Relaxed structures from a DFT study of the reaction HfCl3* → HfCl2* + Cl* (further dissociation; following HfCl4 → HfCl3* + Cl*; the grafted Hf is bonded to two O of the surface) on bare monoclinic ZrO2(-111)

They can include metastable forms and reference structures, such as a clean host or a free molecule. Learned potentials proposed many of the starting structures, and made any amorphous part.

A slab (Cl4HfO72Zr36), relaxed in r2SCAN+rVV10 with the first 36 atoms held:
113
Lattice="11.9703 0 0 -4.9808 11.1149 0 0 0 25" pbc="T T F"
O 8.003 3.232 6
O 2.352 6.937 6
O -3.298 10.642 6
O 10.682 0.442 6.446
O 5.031 4.147 6.446
O -0.619 7.852 6.446
O 4.436 0.532 6.537
O -1.214 4.237 6.537
O 5.106 7.942 6.537
O 8.232 0.659 6.927
Zr 9.528 2.347 6.899
O 2.582 4.364 6.927
Zr 3.877 6.052 6.899
O -3.069 8.069 6.927
Zr -1.773 9.757 6.899
O 1.8 2.027 7.142
O 8.12 5.732 7.142
O 2.47 9.437 7.142
Zr 3.832 2.599 7.155
Zr -1.819 6.304 7.155
Zr 4.501 10.009 7.155
Zr 6.307 0.128 7.431
Zr 0.589 0.353 7.428
Zr 0.657 3.833 7.431
Zr 6.909 4.058 7.428
Zr 6.976 7.538 7.431
Zr 1.258 7.763 7.428
O 5.876 2.143 7.948
O 0.226 5.848 7.948
O 6.546 9.553 7.948
O -0.562 2.257 8.149
O 5.758 5.962 8.149
O 0.108 9.667 8.149
O 8.593 3.098 8.498
O 2.943 6.803 8.498
O -2.708 10.508 8.498
O 3.776 2.98 9.134
O -1.876 6.679 9.131
O 4.451 10.391 9.124
O 6.693 0.22 9.505
O 1.058 3.921 9.511
O 7.358 7.619 9.512
O 0.25 0.309 9.748
O 6.569 4.025 9.716
O 0.906 7.719 9.739
Zr 5.555 2.081 10.04
Zr -0.098 5.772 10.052
Zr 6.203 9.481 10.065
O 4.249 0.472 10.189
O -1.394 4.167 10.152
O 4.916 7.871 10.184
Zr -0.253 2.296 10.295
Zr 6.035 6.004 10.289
Zr 0.372 9.723 10.291
Zr 8.622 3.62 10.505
Zr 2.962 7.296 10.505
Zr -2.688 11.006 10.52
O 4.086 5.445 10.615
O -1.546 9.119 10.637
Zr 8.464 0.169 10.725
O 9.774 1.74 10.655
Zr 2.787 3.848 10.773
Zr -2.872 7.539 10.755
O 1.848 1.882 11.078
O 8.081 5.599 11.075
O 2.421 9.322 11.051
O 7.305 2.011 11.292
O 1.667 5.704 11.31
O -4.008 9.375 11.305
O 4.606 3.004 11.622
O -1.18 6.543 11.637
O 5.153 10.273 11.64
O -0.088 2.949 12.262
O 6.069 6.475 12.349
O 0.434 10.344 12.362
O 8.976 3.717 12.644
O 3.342 7.461 12.683
O -2.343 10.996 12.652
O 8.141 0.108 12.818
O 2.49 3.785 12.912
O -3.234 7.464 12.881
O 0.188 0.23 13.2
O 0.823 7.662 13.223
Zr 2.127 9.214 13.186
Zr 7.814 5.518 13.343
Zr 1.527 1.821 13.366
Zr 7.926 2.074 13.441
Zr -3.665 9.497 13.444
Zr 2.081 5.875 13.492
Zr 4.567 3.484 13.558
O 6.582 3.702 13.64
Zr -1.126 6.981 13.587
Zr 5.247 10.814 13.635
Zr -1.045 3.619 13.862
O 6.362 8.997 13.935
O 9.869 1.743 13.982
O 0.192 5.325 13.955
Zr 5.19 7.206 13.99
Zr -0.696 10.744 13.982
O 4.076 5.358 14.122
O -1.624 8.931 14.148
O 3.89 1.696 14.151
O -2.301 5.438 14.338
O 3.731 9.481 14.522
O 0.47 2.667 14.754
O 6.707 6.3 14.81
O 1.102 10.109 14.854
O 7.395 1.364 15.244
Cl -3.017 10.986 15.556
Cl 2.433 7.057 15.743
Hf 2.723 10.715 15.94
Cl 5.177 11.09 16.39
Cl 1.948 10.435 18.127

A slab (Cl4HfO72Zr36), relaxed in r2SCAN+rVV10 with the first 36 atoms held:
113
Lattice="11.9703 0 0 -4.9808 11.1149 0 0 0 25" pbc="T T F"
O 8.003 3.232 6
O 2.352 6.937 6
O -3.298 10.642 6
O 10.682 0.442 6.446
O 5.031 4.147 6.446
O -0.619 7.852 6.446
O 4.436 0.532 6.537
O -1.214 4.237 6.537
O 5.106 7.942 6.537
O 8.232 0.659 6.927
Zr 9.528 2.347 6.899
O 2.582 4.364 6.927
Zr 3.877 6.052 6.899
O -3.069 8.069 6.927
Zr -1.773 9.757 6.899
O 1.8 2.027 7.142
O 8.12 5.732 7.142
O 2.47 9.437 7.142
Zr 3.832 2.599 7.155
Zr -1.819 6.304 7.155
Zr 4.501 10.009 7.155
Zr 6.307 0.128 7.431
Zr 0.589 0.353 7.428
Zr 0.657 3.833 7.431
Zr 6.909 4.058 7.428
Zr 6.976 7.538 7.431
Zr 1.258 7.763 7.428
O 5.876 2.143 7.948
O 0.226 5.848 7.948
O 6.546 9.553 7.948
O -0.562 2.257 8.149
O 5.758 5.962 8.149
O 0.108 9.667 8.149
O 8.593 3.098 8.498
O 2.943 6.803 8.498
O -2.708 10.508 8.498
O 3.763 2.974 9.128
O -1.878 6.663 9.145
O 4.453 10.377 9.104
O 6.672 0.219 9.502
O 1.048 3.935 9.513
O 7.381 7.589 9.524
O 0.246 0.308 9.737
O 6.585 4.036 9.725
O 0.901 7.711 9.725
Zr 5.534 2.085 10.04
Zr 6.232 9.458 10.04
Zr -0.101 5.784 10.055
O 4.249 0.471 10.234
O -1.399 4.17 10.189
O 4.935 7.86 10.156
Zr -0.246 2.301 10.299
Zr 6.046 5.993 10.325
Zr 0.366 9.707 10.285
Zr 8.635 3.588 10.524
Zr 2.981 7.301 10.484
Zr -2.707 11.011 10.522
O 4.095 5.451 10.608
O -1.568 9.124 10.603
Zr 8.442 0.172 10.677
O 9.792 1.716 10.65
Zr 2.773 3.861 10.779
Zr -2.859 7.546 10.781
O 2.426 9.301 11.02
O 1.808 1.891 11.085
O 8.144 5.543 11.17
O 7.316 2.032 11.253
O 1.68 5.732 11.322
O -4.003 9.393 11.295
O 4.537 3.011 11.585
O 5.115 10.225 11.566
O -1.116 6.613 11.663
O -0.122 3.015 12.265
O 0.41 10.155 12.348
O 6.122 6.542 12.353
O 8.115 0.08 12.72
O 3.368 7.485 12.675
O -2.346 11.039 12.677
O 9.039 3.446 12.825
O 2.447 3.783 12.905
O -3.181 7.536 12.905
O 0.13 0.27 13.123
Zr 2.149 9.221 13.168
Zr 1.441 1.85 13.409
Zr 7.799 5.539 13.397
O 0.907 7.666 13.392
O 5.689 1.461 13.479
Zr 7.622 2.033 13.451
Zr 2.169 5.861 13.472
Zr -3.601 9.519 13.481
Zr 5.261 10.715 13.488
Zr 4.539 3.29 13.552
O 6.585 3.861 13.562
Zr -1.091 7.103 13.613
Zr -1.024 3.795 13.846
O 6.363 9.005 13.882
Zr -0.6 10.999 13.892
O 4.167 5.289 13.962
O 0.232 5.365 13.979
Zr 5.175 7.182 14.024
O -1.52 9.047 14.162
O 3.364 1.774 14.317
O -2.282 5.527 14.315
O 3.856 9.472 14.559
O 9.196 1.007 14.723
O 0.204 2.6 14.785
O 6.738 6.368 14.851
O 1.298 10.288 14.873
Cl 2.79 6.961 15.74
Cl -3.372 10.778 15.656
Hf 2.972 10.848 15.781
Cl 6.932 2.011 16.167
Cl 3.463 10.143 17.943

A slab (Cl4HfO72Zr36), relaxed in r2SCAN+rVV10 with the first 36 atoms held:
113
Lattice="11.9703 0 0 -4.9808 11.1149 0 0 0 25" pbc="T T F"
O 8.003 3.232 6
O 2.352 6.937 6
O -3.298 10.642 6
O 10.682 0.442 6.446
O 5.032 4.147 6.446
O -0.619 7.852 6.446
O 4.436 0.532 6.537
O -1.214 4.237 6.537
O 5.106 7.942 6.537
O 8.232 0.659 6.926
Zr 9.528 2.347 6.899
O 2.582 4.364 6.926
Zr 3.877 6.052 6.899
O -3.069 8.069 6.926
Zr -1.773 9.757 6.899
O 1.8 2.027 7.142
O 8.12 5.732 7.142
O 2.47 9.437 7.142
Zr 3.832 2.599 7.155
Zr -1.819 6.304 7.155
Zr 4.501 10.009 7.155
Zr 6.307 0.128 7.431
Zr 0.589 0.353 7.428
Zr 0.657 3.833 7.431
Zr 6.909 4.058 7.428
Zr 6.976 7.538 7.431
Zr 1.258 7.762 7.428
O 5.876 2.143 7.948
O 0.226 5.848 7.948
O 6.546 9.553 7.948
O -0.562 2.257 8.149
O 5.758 5.962 8.149
O 0.108 9.667 8.149
O 8.593 3.098 8.498
O 2.943 6.803 8.498
O -2.708 10.508 8.498
O 3.771 2.953 9.129
O -1.874 6.687 9.136
O 4.447 10.393 9.128
O 6.699 0.223 9.513
O 1.042 3.916 9.503
O 7.372 7.612 9.523
O 0.238 0.306 9.74
O 6.57 4.016 9.747
O 0.922 7.738 9.741
Zr 5.549 2.067 10.04
Zr -0.116 5.784 10.035
O 4.921 7.854 10.143
Zr 6.214 9.478 10.067
O 4.249 0.468 10.205
O -1.405 4.189 10.179
Zr -0.263 2.302 10.303
Zr 6.044 5.998 10.312
Zr 0.381 9.741 10.292
Zr 8.626 3.606 10.525
Zr 2.987 7.304 10.479
Zr -2.706 11.011 10.519
O 9.765 1.734 10.606
O 4.089 5.414 10.607
O -1.542 9.142 10.619
Zr 2.784 3.816 10.738
Zr 8.507 0.156 10.777
Zr -2.859 7.567 10.767
O 1.776 1.881 11.084
O 8.127 5.594 11.106
O 2.436 9.34 11.07
O 7.282 1.983 11.297
O 1.64 5.682 11.275
O -3.981 9.403 11.302
O 4.519 2.906 11.64
O 5.141 10.209 11.625
O -1.081 6.652 11.651
O -0.224 2.921 12.301
O 6.082 6.543 12.335
O 0.446 10.282 12.41
O 3.272 7.321 12.579
O 8.983 3.559 12.679
O -2.304 11.046 12.673
O 2.433 3.774 12.848
O -3.176 7.523 12.883
O 8.324 0.231 12.952
O 0.164 0.181 13.246
Zr 2.145 9.192 13.18
Zr 2.072 5.786 13.331
Zr 1.365 1.844 13.41
Zr 7.535 2.122 13.408
O 6.473 3.915 13.4
Zr 7.792 5.553 13.357
Zr -3.557 9.501 13.49
Zr 4.464 3.341 13.595
Zr -1.091 7.072 13.608
O 0.957 7.624 13.607
Zr 5.313 10.564 13.723
Zr -1.151 3.757 13.905
O 5.714 1.536 13.964
O 0.179 5.309 13.955
Zr 5.15 7.148 14.015
O 6.486 8.901 13.967
Zr -0.662 11.012 13.951
O -1.472 9.029 14.122
O 3.937 5.343 14.211
O 3.922 8.992 14.237
O 3.303 1.813 14.275
O -2.297 5.562 14.296
O 0.188 2.603 14.794
O 6.712 6.28 14.824
O 1.576 10.102 14.956
Cl 8.86 2.76 15.482
O 4.632 11.06 15.54
Cl -3.081 10.771 15.671
Hf 3.204 9.9 16.101
Cl 3.93 7.61 16.708
Cl 2.442 10.72 18.17
